Relaxed crystal structures

LiCo2BS4 (I-4), relaxed in r2SCAN:
{"group": "I-4", "cell": {"a": 5.57, "c": 10.64}, "sites": [["B", "2a", 0, 0, 0], ["Co", "4f", 0, 0.5, 0.982], ["Li", "2c", 0, 0.5, 0.25], ["S", "8g", 0.1945, 0.2156, 0.1016]]}

LiCo2BS4 (Pmn21), relaxed in r2SCAN:
{"group": "Pmn2_1", "cell": {"a": 7.428, "b": 6.103, "c": 5.869}, "sites": [["Co", "4b", 0.2442, 0.3214, 0], ["Li", "2a", 0.5, 0.84, 0.9912], ["B", "2a", 0, 0.8161, 0.0021], ["S", "4b", 0.213, 0.6745, 0.8858], ["S", "2a", 0, 0.1199, 0.9021], ["S", "2a", 0.5, 0.2024, 0.8332]]}
